Relaxed structures from a DFT study of these cases:
- a single Cu adatom on bare RuO2(110)
- a 2-atom Cu cluster on bare RuO2(110)
- a 3-atom Cu cluster on bare RuO2(110)
- a 4-atom Cu cluster on bare RuO2(110)
- a 5-atom Cu cluster on bare RuO2(110)
- a 6-atom Cu cluster on bare RuO2(110)

They can include metastable forms and reference structures, such as a clean host or a free molecule. Learned potentials proposed many of the starting structures, and made any amorphous part.

A clean slab (72 O and 36 Ru atoms, net moment 10.3 μB), relaxed in r2SCAN+rVV10 with the first 36 atoms held:
108
Lattice="11.253 0 0 -4.1649 10.4539 0 0 0 27.3" pbc="T T F"
O 0 0 2
O 8.684 1.742 2
O 6.114 3.484 2
O 3.544 5.227 2
O 0.975 6.969 2
O -1.595 8.711 2
O 2.367 0.725 3.229
Ru 4.342 0.871 3.229
Ru 9.968 0.871 3.229
O 6.316 1.017 3.229
O -0.202 2.467 3.229
Ru 1.772 2.613 3.229
Ru 7.399 2.613 3.229
O 3.747 2.759 3.229
O 8.481 4.21 3.229
Ru -0.797 4.356 3.229
Ru 4.829 4.356 3.229
O 1.177 4.502 3.229
O 5.912 5.952 3.229
Ru 2.259 6.098 3.229
Ru 7.886 6.098 3.229
O -1.393 6.244 3.229
O 3.342 7.694 3.229
Ru -0.31 7.84 3.229
Ru 5.316 7.84 3.229
O 7.291 7.986 3.229
O 0.772 9.437 3.229
Ru -2.88 9.582 3.229
Ru 2.747 9.582 3.229
O 4.721 9.728 3.229
O 0 0 4.457
O 8.684 1.742 4.457
O 6.114 3.484 4.457
O 3.544 5.227 4.457
O 0.975 6.969 4.457
O -1.595 8.711 4.457
O 4.342 0.871 5.101
O 1.772 2.613 5.101
O -0.797 4.356 5.101
O 7.886 6.098 5.101
O 5.316 7.84 5.101
O 2.747 9.582 5.101
Ru 5.627 0 6.327
Ru 3.057 1.742 6.327
Ru 0.487 3.484 6.327
Ru -2.082 5.227 6.327
Ru 6.601 6.969 6.327
Ru 4.032 8.711 6.327
Ru 0 0 6.418
O 1.974 0.146 6.38
O 6.709 1.596 6.38
Ru 8.684 1.742 6.418
O -0.595 1.888 6.38
O 4.14 3.339 6.38
Ru 6.114 3.484 6.418
O 8.088 3.63 6.38
O 1.57 5.081 6.38
Ru 3.544 5.227 6.418
O 5.519 5.372 6.38
O -1 6.823 6.38
Ru 0.975 6.969 6.418
O 2.949 7.115 6.38
O 7.684 8.566 6.38
Ru -1.595 8.711 6.418
O 0.379 8.857 6.38
O 5.114 10.308 6.38
O 4.342 0.871 7.566
O 1.772 2.613 7.566
O -0.797 4.356 7.566
O 7.886 6.098 7.566
O 5.316 7.84 7.566
O 2.747 9.582 7.566
O 0 0 8.343
O 8.684 1.742 8.343
O 6.114 3.484 8.343
O 3.544 5.227 8.343
O 0.975 6.969 8.343
O -1.595 8.711 8.343
Ru 4.342 0.871 9.419
Ru 1.772 2.613 9.419
Ru -0.797 4.356 9.419
Ru 7.886 6.098 9.419
Ru 5.316 7.84 9.419
Ru 2.747 9.582 9.419
O 2.381 0.744 9.611
O 6.303 0.998 9.611
O -0.189 2.487 9.611
O 3.734 2.74 9.611
O 8.494 4.229 9.611
O 1.164 4.482 9.611
O 5.924 5.971 9.611
O -1.406 6.225 9.611
O 3.355 7.714 9.611
O 7.278 7.967 9.611
O 0.785 9.456 9.611
O 4.708 9.709 9.611
Ru 9.968 0.871 9.662
Ru 7.399 2.613 9.662
Ru 4.829 4.356 9.662
Ru 2.259 6.098 9.662
Ru -0.31 7.84 9.662
Ru -2.88 9.582 9.662
O 0 0 10.776
O 8.684 1.742 10.776
O 6.114 3.484 10.776
O 3.544 5.227 10.776
O 0.975 6.969 10.776
O -1.595 8.711 10.776

A clean slab (72 O and 36 Ru atoms, net moment 6.3 μB), relaxed in PBEsol with the first 36 atoms held:
108
Lattice="11.253 0 0 -4.1649 10.4539 0 0 0 27.3" pbc="T T F"
O 0 0 2
O 8.684 1.742 2
O 6.114 3.484 2
O 3.544 5.227 2
O 0.975 6.969 2
O -1.595 8.711 2
O 2.367 0.725 3.229
Ru 4.342 0.871 3.229
Ru 9.968 0.871 3.229
O 6.316 1.017 3.229
O -0.202 2.467 3.229
Ru 1.772 2.613 3.229
Ru 7.399 2.613 3.229
O 3.747 2.759 3.229
O 8.481 4.21 3.229
Ru -0.797 4.356 3.229
Ru 4.829 4.356 3.229
O 1.177 4.502 3.229
O 5.912 5.952 3.229
Ru 2.259 6.098 3.229
Ru 7.886 6.098 3.229
O -1.393 6.244 3.229
O 3.342 7.694 3.229
Ru -0.31 7.84 3.229
Ru 5.316 7.84 3.229
O 7.291 7.986 3.229
O 0.772 9.437 3.229
Ru -2.88 9.582 3.229
Ru 2.747 9.582 3.229
O 4.721 9.728 3.229
O 0 0 4.457
O 8.684 1.742 4.457
O 6.114 3.484 4.457
O 3.544 5.227 4.457
O 0.975 6.969 4.457
O -1.595 8.711 4.457
O 4.342 0.871 5.108
O 1.772 2.613 5.108
O -0.797 4.356 5.108
O 7.886 6.098 5.108
O 5.316 7.84 5.108
O 2.747 9.582 5.108
Ru 5.627 0 6.314
Ru 3.057 1.742 6.314
Ru 0.487 3.484 6.314
Ru -2.082 5.227 6.314
Ru 6.601 6.969 6.314
Ru 4.032 8.711 6.314
Ru 0 0 6.4
O 1.968 0.136 6.373
O 6.716 1.606 6.373
Ru 8.684 1.742 6.4
O -0.602 1.878 6.373
O 4.146 3.348 6.373
Ru 6.114 3.484 6.4
O 8.082 3.621 6.373
O 1.576 5.09 6.373
Ru 3.544 5.227 6.4
O 5.512 5.363 6.373
O -0.993 6.833 6.373
Ru 0.975 6.969 6.4
O 2.942 7.105 6.373
O 7.69 8.575 6.373
Ru -1.595 8.711 6.4
O 0.373 8.848 6.373
O 5.12 10.318 6.373
O 4.342 0.871 7.529
O 1.772 2.613 7.529
O -0.797 4.356 7.529
O 7.886 6.098 7.529
O 5.316 7.84 7.529
O 2.747 9.582 7.529
O 0 0 8.321
O 8.684 1.742 8.321
O 6.114 3.484 8.321
O 3.544 5.227 8.321
O 0.975 6.969 8.321
O -1.595 8.711 8.321
Ru 4.342 0.871 9.394
Ru 1.772 2.613 9.394
Ru -0.797 4.356 9.394
Ru 7.886 6.098 9.394
Ru 5.316 7.84 9.394
Ru 2.747 9.582 9.394
O 2.385 0.751 9.547
O 6.299 0.991 9.547
O -0.185 2.493 9.547
O 3.729 2.734 9.547
O 8.498 4.235 9.547
O 1.16 4.476 9.547
O 5.929 5.978 9.547
O -1.41 6.218 9.547
O 3.359 7.72 9.547
O 7.273 7.96 9.547
O 0.79 9.462 9.547
O 4.704 9.703 9.547
Ru 9.968 0.871 9.617
Ru 7.399 2.613 9.617
Ru 4.829 4.356 9.617
Ru 2.259 6.098 9.617
Ru -0.31 7.84 9.617
Ru -2.88 9.582 9.617
O 0 0 10.696
O 8.684 1.742 10.696
O 6.114 3.484 10.696
O 3.544 5.227 10.696
O 0.975 6.969 10.696
O -1.595 8.711 10.696

A slab (1 Cu, 72 O and 36 Ru atoms, net moment 2.5 μB), relaxed in PBEsol with the first 36 atoms held:
109
Lattice="11.253 0 0 -4.1649 10.4539 0 0 0 27.3" pbc="T T F"
O 0 0 2
O 8.684 1.742 2
O 6.114 3.484 2
O 3.544 5.227 2
O 0.975 6.969 2
O -1.595 8.711 2
O 2.367 0.725 3.229
Ru 4.342 0.871 3.229
Ru 9.968 0.871 3.229
O 6.316 1.017 3.229
O -0.202 2.467 3.229
Ru 1.772 2.613 3.229
Ru 7.399 2.613 3.229
O 3.747 2.759 3.229
O 8.481 4.21 3.229
Ru -0.797 4.356 3.229
Ru 4.829 4.356 3.229
O 1.177 4.502 3.229
O 5.912 5.952 3.229
Ru 2.259 6.098 3.229
Ru 7.886 6.098 3.229
O -1.393 6.244 3.229
O 3.342 7.694 3.229
Ru -0.31 7.84 3.229
Ru 5.316 7.84 3.229
O 7.291 7.986 3.229
O 0.772 9.437 3.229
Ru -2.88 9.582 3.229
Ru 2.747 9.582 3.229
O 4.721 9.728 3.229
O 0 0 4.457
O 8.684 1.742 4.457
O 6.114 3.484 4.457
O 3.544 5.227 4.457
O 0.975 6.969 4.457
O -1.595 8.711 4.457
O 4.343 0.873 5.108
O 1.778 2.622 5.11
O -0.796 4.358 5.108
O 7.888 6.103 5.109
O 5.319 7.843 5.109
O 2.75 9.586 5.109
Ru 5.629 0.003 6.314
Ru 3.055 1.751 6.319
Ru 0.496 3.486 6.319
Ru -2.08 5.229 6.314
Ru 6.603 6.972 6.316
Ru 4.034 8.715 6.316
Ru 0.003 0.004 6.407
O 1.969 0.142 6.375
O 6.717 1.61 6.381
Ru 8.688 1.746 6.395
O -0.596 1.881 6.375
O 4.148 3.351 6.381
Ru 6.116 3.489 6.4
O 8.084 3.625 6.372
O 1.578 5.093 6.38
Ru 3.547 5.23 6.389
O 5.515 5.367 6.369
O -0.99 6.836 6.38
Ru 0.978 6.973 6.401
O 2.945 7.11 6.369
O 7.691 8.579 6.377
Ru -1.593 8.717 6.395
O 0.376 8.851 6.371
O 5.124 10.32 6.378
O 4.339 0.868 7.525
O 1.761 2.597 7.542
O -0.799 4.352 7.525
O 7.883 6.096 7.535
O 5.32 7.845 7.534
O 2.747 9.579 7.535
O 0.008 0.011 8.33
O 8.697 1.748 8.317
O 6.137 3.493 8.329
O 3.544 5.226 8.311
O 0.974 6.994 8.329
O -1.594 8.726 8.317
Ru 4.348 0.866 9.387
Ru -0.805 4.359 9.387
Ru 7.875 6.098 9.401
Ru 5.322 7.849 9.396
Ru 2.751 9.573 9.401
O 6.305 0.983 9.537
Ru 1.767 2.605 9.471
O 3.746 2.73 9.521
O 1.15 4.49 9.522
O -1.419 6.221 9.535
O 2.396 0.753 9.598
Ru 9.957 0.886 9.625
O -0.186 2.504 9.598
Ru 7.406 2.603 9.611
O 8.494 4.234 9.556
Ru 4.812 4.359 9.594
O 5.908 5.988 9.57
Ru 2.27 6.084 9.593
O 3.377 7.704 9.572
Ru -0.323 7.843 9.611
O 7.277 7.963 9.554
O 0.79 9.457 9.554
Ru -2.862 9.577 9.624
O 4.704 9.708 9.551
O 6.103 3.478 10.648
O 0.973 6.956 10.648
O 0.008 0.011 10.663
O 8.667 1.733 10.745
O -1.598 8.693 10.745
O 3.464 5.108 10.892
Cu 2.516 3.715 11.62

A slab (1 Cu, 72 O and 36 Ru atoms, net moment 4.5 μB), relaxed in PBEsol with the first 36 atoms held:
109
Lattice="11.253 0 0 -4.1649 10.4539 0 0 0 27.3" pbc="T T F"
O 0 0 2
O 8.684 1.742 2
O 6.114 3.484 2
O 3.544 5.227 2
O 0.975 6.969 2
O -1.595 8.711 2
O 2.367 0.725 3.229
Ru 4.342 0.871 3.229
Ru 9.968 0.871 3.229
O 6.316 1.017 3.229
O -0.202 2.467 3.229
Ru 1.772 2.613 3.229
Ru 7.399 2.613 3.229
O 3.747 2.759 3.229
O 8.481 4.21 3.229
Ru -0.797 4.356 3.229
Ru 4.829 4.356 3.229
O 1.177 4.502 3.229
O 5.912 5.952 3.229
Ru 2.259 6.098 3.229
Ru 7.886 6.098 3.229
O -1.393 6.244 3.229
O 3.342 7.694 3.229
Ru -0.31 7.84 3.229
Ru 5.316 7.84 3.229
O 7.291 7.986 3.229
O 0.772 9.437 3.229
Ru -2.88 9.582 3.229
Ru 2.747 9.582 3.229
O 4.721 9.728 3.229
O 0 0 4.457
O 8.684 1.742 4.457
O 6.114 3.484 4.457
O 3.544 5.227 4.457
O 0.975 6.969 4.457
O -1.595 8.711 4.457
O 4.344 0.873 5.107
O 1.778 2.622 5.11
O -0.797 4.358 5.107
O 7.889 6.103 5.108
O 5.319 7.844 5.109
O 2.751 9.588 5.108
Ru 5.629 0.003 6.314
Ru 3.055 1.75 6.318
Ru 0.496 3.486 6.318
Ru -2.08 5.23 6.314
Ru 6.604 6.972 6.315
Ru 4.034 8.715 6.315
Ru 0.003 0.004 6.408
O 1.969 0.141 6.373
O 6.716 1.611 6.379
Ru 8.687 1.746 6.397
O -0.597 1.881 6.373
O 4.148 3.351 6.375
Ru 6.115 3.49 6.402
O 8.083 3.625 6.369
O 1.578 5.093 6.376
Ru 3.546 5.23 6.388
O 5.515 5.368 6.367
O -0.989 6.835 6.379
Ru 0.98 6.972 6.402
O 2.946 7.11 6.367
O 7.692 8.579 6.377
Ru -1.592 8.716 6.397
O 0.377 8.85 6.369
O 5.124 10.321 6.377
O 4.34 0.869 7.524
O 1.762 2.599 7.539
O -0.798 4.353 7.524
O 7.883 6.097 7.533
O 5.319 7.844 7.532
O 2.747 9.579 7.533
O 0.005 0.007 8.33
O 8.696 1.75 8.318
O 6.136 3.494 8.33
O 3.546 5.228 8.308
O 0.975 6.993 8.33
O -1.593 8.726 8.318
Ru 4.347 0.863 9.386
Ru -0.806 4.357 9.386
Ru 7.874 6.096 9.4
Ru 5.322 7.848 9.395
Ru 2.75 9.57 9.4
O 6.305 0.981 9.536
Ru 1.765 2.602 9.468
O 3.745 2.728 9.52
O 1.149 4.489 9.52
O -1.422 6.219 9.536
O 2.395 0.751 9.597
Ru 9.955 0.885 9.624
O -0.188 2.502 9.597
Ru 7.403 2.602 9.612
O 8.492 4.231 9.553
Ru 4.808 4.36 9.592
O 5.906 5.987 9.566
Ru 2.272 6.08 9.592
O 3.377 7.702 9.566
Ru -0.322 7.84 9.612
O 7.277 7.962 9.551
O 0.788 9.455 9.553
Ru -2.862 9.575 9.624
O 4.704 9.706 9.552
O 6.1 3.481 10.643
O 0.977 6.955 10.643
O 0.009 0.013 10.657
O 8.665 1.731 10.741
O -1.598 8.69 10.741
O 3.46 5.103 10.896
Cu 2.512 3.708 11.62

A slab (1 Cu, 72 O and 36 Ru atoms, net moment 8.9 μB), relaxed in r2SCAN+rVV10 with the first 36 atoms held:
109
Lattice="11.253 0 0 -4.1649 10.4539 0 0 0 27.3" pbc="T T F"
O 0 0 2
O 8.684 1.742 2
O 6.114 3.484 2
O 3.544 5.227 2
O 0.975 6.969 2
O -1.595 8.711 2
O 2.367 0.725 3.229
Ru 4.342 0.871 3.229
Ru 9.968 0.871 3.229
O 6.316 1.017 3.229
O -0.202 2.467 3.229
Ru 1.772 2.613 3.229
Ru 7.399 2.613 3.229
O 3.747 2.759 3.229
O 8.481 4.21 3.229
Ru -0.797 4.356 3.229
Ru 4.829 4.356 3.229
O 1.177 4.502 3.229
O 5.912 5.952 3.229
Ru 2.259 6.098 3.229
Ru 7.886 6.098 3.229
O -1.393 6.244 3.229
O 3.342 7.694 3.229
Ru -0.31 7.84 3.229
Ru 5.316 7.84 3.229
O 7.291 7.986 3.229
O 0.772 9.437 3.229
Ru -2.88 9.582 3.229
Ru 2.747 9.582 3.229
O 4.721 9.728 3.229
O 0 0 4.457
O 8.684 1.742 4.457
O 6.114 3.484 4.457
O 3.544 5.227 4.457
O 0.975 6.969 4.457
O -1.595 8.711 4.457
O 4.346 0.875 5.1
O 1.78 2.625 5.1
O -0.795 4.361 5.1
O 7.888 6.104 5.101
O 5.318 7.843 5.101
O 2.751 9.587 5.101
Ru 5.629 0.003 6.323
Ru 3.054 1.755 6.329
Ru 0.5 3.486 6.329
Ru -2.08 5.23 6.323
Ru 6.603 6.972 6.327
Ru 4.034 8.714 6.327
Ru 0.004 0.006 6.419
O 1.976 0.153 6.369
O 6.715 1.599 6.389
Ru 8.691 1.745 6.417
O -0.589 1.892 6.37
O 4.144 3.344 6.392
Ru 6.12 3.487 6.417
O 8.094 3.632 6.377
O 1.573 5.087 6.392
Ru 3.548 5.232 6.422
O 5.524 5.376 6.38
O -0.999 6.83 6.391
Ru 0.975 6.976 6.418
O 2.95 7.12 6.382
O 7.684 8.57 6.385
Ru -1.595 8.72 6.417
O 0.379 8.863 6.376
O 5.119 10.31 6.385
O 4.338 0.867 7.556
O 1.756 2.589 7.57
O -0.8 4.35 7.556
O 7.884 6.098 7.567
O 5.317 7.842 7.568
O 2.747 9.58 7.567
O 0.015 0.021 8.349
O 8.713 1.754 8.344
O 6.143 3.497 8.348
O 3.558 5.248 8.342
O 0.976 7.001 8.348
O -1.596 8.742 8.344
Ru 4.354 0.875 9.406
Ru -0.798 4.369 9.406
Ru 7.882 6.106 9.421
Ru 5.324 7.851 9.419
Ru 2.756 9.582 9.421
Ru 1.777 2.62 9.508
O 6.317 0.996 9.589
O 3.768 2.745 9.562
O 8.499 4.236 9.624
Ru 4.847 4.354 9.616
O 1.156 4.515 9.562
O 5.915 5.978 9.633
Ru 2.252 6.114 9.616
O -1.412 6.237 9.588
O 3.365 7.707 9.633
O 7.279 7.978 9.616
O 0.79 9.463 9.623
O 4.718 9.714 9.616
O 2.396 0.758 9.672
Ru 9.983 0.882 9.682
O -0.182 2.506 9.672
Ru 7.421 2.607 9.663
Ru -0.324 7.859 9.663
Ru -2.875 9.6 9.682
O 6.128 3.463 10.746
O 0.95 6.975 10.746
O 0.008 0.011 10.809
O 8.694 1.725 10.798
O -1.615 8.714 10.798
O 3.468 5.114 10.864
Cu 2.528 3.728 11.645

A clean slab (72 O and 36 Ru atoms, net moment 8 μB), relaxed in RPBE with the first 36 atoms held:
108
Lattice="11.253 0 0 -4.1649 10.4539 0 0 0 27.3" pbc="T T F"
O 0 0 2
O 8.684 1.742 2
O 6.114 3.484 2
O 3.544 5.227 2
O 0.975 6.969 2
O -1.595 8.711 2
O 2.367 0.725 3.229
Ru 4.342 0.871 3.229
Ru 9.968 0.871 3.229
O 6.316 1.017 3.229
O -0.202 2.467 3.229
Ru 1.772 2.613 3.229
Ru 7.399 2.613 3.229
O 3.747 2.759 3.229
O 8.481 4.21 3.229
Ru -0.797 4.356 3.229
Ru 4.829 4.356 3.229
O 1.177 4.502 3.229
O 5.912 5.952 3.229
Ru 2.259 6.098 3.229
Ru 7.886 6.098 3.229
O -1.393 6.244 3.229
O 3.342 7.694 3.229
Ru -0.31 7.84 3.229
Ru 5.316 7.84 3.229
O 7.291 7.986 3.229
O 0.772 9.437 3.229
Ru -2.88 9.582 3.229
Ru 2.747 9.582 3.229
O 4.721 9.728 3.229
O 0 0 4.457
O 8.684 1.742 4.457
O 6.114 3.484 4.457
O 3.544 5.227 4.457
O 0.975 6.969 4.457
O -1.595 8.711 4.457
O 4.342 0.871 5.145
O 1.772 2.613 5.145
O -0.797 4.356 5.145
O 7.886 6.098 5.145
O 5.316 7.84 5.145
O 2.747 9.582 5.145
Ru 5.627 0 6.389
O 1.97 0.14 6.443
O 6.713 1.603 6.443
Ru 3.057 1.742 6.389
O -0.599 1.882 6.443
O 4.144 3.345 6.443
Ru 0.487 3.484 6.389
O 8.084 3.624 6.443
O 1.574 5.087 6.443
Ru -2.082 5.227 6.389
O 5.514 5.366 6.443
O -0.996 6.829 6.443
Ru 6.601 6.969 6.389
O 2.945 7.109 6.443
O 7.688 8.572 6.443
Ru 4.032 8.711 6.389
O 0.375 8.851 6.443
O 5.118 10.314 6.443
Ru 0 0 6.478
Ru 8.684 1.742 6.478
Ru 6.114 3.484 6.478
Ru 3.544 5.227 6.478
Ru 0.975 6.969 6.478
Ru -1.595 8.711 6.478
O 4.342 0.871 7.652
O 1.772 2.613 7.652
O -0.797 4.356 7.652
O 7.886 6.098 7.652
O 5.316 7.84 7.652
O 2.747 9.582 7.652
O 0 0 8.443
O 8.684 1.742 8.443
O 6.114 3.484 8.443
O 3.544 5.227 8.443
O 0.975 6.969 8.443
O -1.595 8.711 8.443
Ru 4.342 0.871 9.546
Ru 1.772 2.613 9.546
Ru -0.797 4.356 9.546
Ru 7.886 6.098 9.546
Ru 5.316 7.84 9.546
Ru 2.747 9.582 9.546
O 2.383 0.748 9.724
O 6.301 0.994 9.724
O -0.187 2.49 9.724
O 3.731 2.736 9.724
O 8.497 4.232 9.724
O 1.161 4.479 9.724
O 5.927 5.975 9.724
O -1.408 6.221 9.724
O 3.357 7.717 9.724
O 7.275 7.963 9.724
O 0.788 9.459 9.724
O 4.706 9.706 9.724
Ru 9.968 0.871 9.796
Ru 7.399 2.613 9.796
Ru 4.829 4.356 9.796
Ru 2.259 6.098 9.796
Ru -0.31 7.84 9.796
Ru -2.88 9.582 9.796
O 0 0 10.915
O 8.684 1.742 10.915
O 6.114 3.484 10.915
O 3.544 5.227 10.915
O 0.975 6.969 10.915
O -1.595 8.711 10.915

A slab (1 Cu, 72 O and 36 Ru atoms, net moment 6.3 μB), relaxed in RPBE with the first 36 atoms held:
109
Lattice="11.253 0 0 -4.1649 10.4539 0 0 0 27.3" pbc="T T F"
O 0 0 2
O 8.684 1.742 2
O 6.114 3.484 2
O 3.544 5.227 2
O 0.975 6.969 2
O -1.595 8.711 2
O 2.367 0.725 3.229
Ru 4.342 0.871 3.229
Ru 9.968 0.871 3.229
O 6.316 1.017 3.229
O -0.202 2.467 3.229
Ru 1.772 2.613 3.229
Ru 7.399 2.613 3.229
O 3.747 2.759 3.229
O 8.481 4.21 3.229
Ru -0.797 4.356 3.229
Ru 4.829 4.356 3.229
O 1.177 4.502 3.229
O 5.912 5.952 3.229
Ru 2.259 6.098 3.229
Ru 7.886 6.098 3.229
O -1.393 6.244 3.229
O 3.342 7.694 3.229
Ru -0.31 7.84 3.229
Ru 5.316 7.84 3.229
O 7.291 7.986 3.229
O 0.772 9.437 3.229
Ru -2.88 9.582 3.229
Ru 2.747 9.582 3.229
O 4.721 9.728 3.229
O 0 0 4.457
O 8.684 1.742 4.457
O 6.114 3.484 4.457
O 3.544 5.227 4.457
O 0.975 6.969 4.457
O -1.595 8.711 4.457
O 4.344 0.873 5.146
O 1.777 2.619 5.147
O -0.797 4.359 5.146
O 7.892 6.104 5.146
O 5.321 7.847 5.145
O 2.75 9.59 5.146
Ru 5.628 0.003 6.391
O 1.973 0.144 6.443
Ru 3.054 1.749 6.395
O -0.596 1.886 6.443
O 4.145 3.346 6.442
Ru 0.495 3.484 6.395
O 8.084 3.628 6.443
O 1.575 5.089 6.442
Ru -2.08 5.229 6.391
O 5.519 5.373 6.429
Ru 6.606 6.973 6.389
O 2.95 7.115 6.429
Ru 4.034 8.717 6.389
O 0.379 8.852 6.443
Ru 0.003 0.005 6.484
O 6.715 1.61 6.457
Ru 8.687 1.747 6.48
Ru 6.113 3.493 6.481
Ru 3.547 5.23 6.451
O -0.989 6.833 6.457
Ru 0.983 6.971 6.481
O 7.691 8.575 6.452
Ru -1.592 8.716 6.48
O 5.12 10.318 6.452
O 4.338 0.869 7.647
O -0.798 4.351 7.647
O 1.76 2.595 7.663
O 7.88 6.096 7.657
O 5.319 7.843 7.655
O 2.748 9.577 7.657
O 8.694 1.758 8.448
O 3.55 5.235 8.407
O -1.585 8.727 8.448
O 0.01 0.015 8.452
O 6.127 3.509 8.452
O 0.993 6.99 8.452
Ru 4.349 0.868 9.54
Ru -0.802 4.361 9.54
Ru 5.326 7.854 9.543
Ru 1.772 2.613 9.623
Ru 7.874 6.105 9.556
Ru 2.758 9.573 9.556
O 6.306 0.99 9.7
O 3.743 2.74 9.685
O 8.489 4.239 9.732
O 1.16 4.491 9.685
O -1.413 6.224 9.7
O 7.281 7.974 9.728
O 0.797 9.455 9.732
O 4.714 9.715 9.728
O 2.396 0.754 9.782
Ru 9.974 0.882 9.811
O -0.186 2.504 9.782
Ru 7.386 2.62 9.774
Ru 4.776 4.38 9.775
O 5.901 5.996 9.763
Ru 2.302 6.057 9.775
O 3.386 7.701 9.763
Ru -0.299 7.831 9.774
Ru -2.871 9.592 9.811
O 0.008 0.011 10.942
O 8.668 1.738 10.914
O 6.079 3.496 10.855
O 0.998 6.941 10.855
O -1.592 8.695 10.914
O 3.463 5.107 11.169
Cu 2.509 3.699 11.969

A slab (2 Cu, 72 O and 36 Ru atoms, net moment 3.6 μB), relaxed in PBEsol with the first 36 atoms held:
110
Lattice="11.253 0 0 -4.1649 10.4539 0 0 0 27.3" pbc="T T F"
O 0 0 2
O 8.684 1.742 2
O 6.114 3.484 2
O 3.544 5.227 2
O 0.975 6.969 2
O -1.595 8.711 2
O 2.367 0.725 3.229
Ru 4.342 0.871 3.229
Ru 9.968 0.871 3.229
O 6.316 1.017 3.229
O -0.202 2.467 3.229
Ru 1.772 2.613 3.229
Ru 7.399 2.613 3.229
O 3.747 2.759 3.229
O 8.481 4.21 3.229
Ru -0.797 4.356 3.229
Ru 4.829 4.356 3.229
O 1.177 4.502 3.229
O 5.912 5.952 3.229
Ru 2.259 6.098 3.229
Ru 7.886 6.098 3.229
O -1.393 6.244 3.229
O 3.342 7.694 3.229
Ru -0.31 7.84 3.229
Ru 5.316 7.84 3.229
O 7.291 7.986 3.229
O 0.772 9.437 3.229
Ru -2.88 9.582 3.229
Ru 2.747 9.582 3.229
O 4.721 9.728 3.229
O 0 0 4.457
O 8.684 1.742 4.457
O 6.114 3.484 4.457
O 3.544 5.227 4.457
O 0.975 6.969 4.457
O -1.595 8.711 4.457
O 4.346 0.868 5.108
O 1.779 2.609 5.108
O -0.797 4.356 5.106
O 7.879 6.103 5.108
O 5.313 7.843 5.108
O 2.747 9.582 5.109
Ru 5.627 -0.001 6.316
Ru 3.064 1.738 6.311
Ru 0.48 3.49 6.311
Ru -2.074 5.221 6.311
Ru 6.594 6.974 6.311
Ru 4.031 8.712 6.317
Ru 11.251 0.002 6.404
O 1.967 0.134 6.38
O 6.715 1.605 6.371
Ru 8.684 1.743 6.391
O -0.6 1.881 6.368
O 4.148 3.349 6.38
Ru 6.117 3.483 6.404
O 8.084 3.623 6.368
O 1.574 5.088 6.368
Ru 3.541 5.228 6.404
O 5.511 5.362 6.38
O -0.994 6.83 6.368
Ru 0.974 6.968 6.391
O 2.944 7.107 6.371
O 7.691 8.577 6.38
Ru -1.593 8.709 6.404
O 0.374 8.849 6.371
O 5.12 10.316 6.371
O 4.35 0.866 7.543
O 1.776 2.611 7.502
O -0.797 4.356 7.54
O 7.882 6.1 7.502
O 5.309 7.846 7.543
O 2.747 9.582 7.535
O 8.685 1.744 8.309
O 6.106 3.476 8.334
O 3.552 5.235 8.334
O 0.974 6.967 8.309
O -1.59 8.722 8.334
O 7.083 10.443 8.334
Ru 4.364 0.856 9.416
Ru 1.784 2.605 9.357
Ru 7.874 6.106 9.357
Ru 5.294 7.855 9.416
Ru 2.747 9.582 9.391
O 2.401 0.748 9.54
O -0.162 2.476 9.503
O 3.738 2.72 9.54
O 8.474 4.25 9.503
Ru -0.797 4.356 9.508
O 1.184 4.461 9.503
O 5.921 5.991 9.54
O -1.432 6.235 9.503
O 7.257 7.963 9.54
Ru 9.946 0.909 9.618
O 6.329 0.99 9.588
Ru 7.443 2.606 9.618
Ru 4.829 4.355 9.603
Ru 2.216 6.105 9.618
O 3.329 7.721 9.588
Ru -0.288 7.802 9.618
O 0.802 9.434 9.588
Ru -2.88 9.582 9.603
O 4.692 9.731 9.588
O 11.246 0.012 10.661
O 6.128 3.482 10.661
O 3.531 5.229 10.661
O -1.587 8.699 10.661
O 8.809 1.927 10.923
O 0.849 6.784 10.922
Cu 9.794 3.379 11.66
Cu -0.135 5.332 11.659
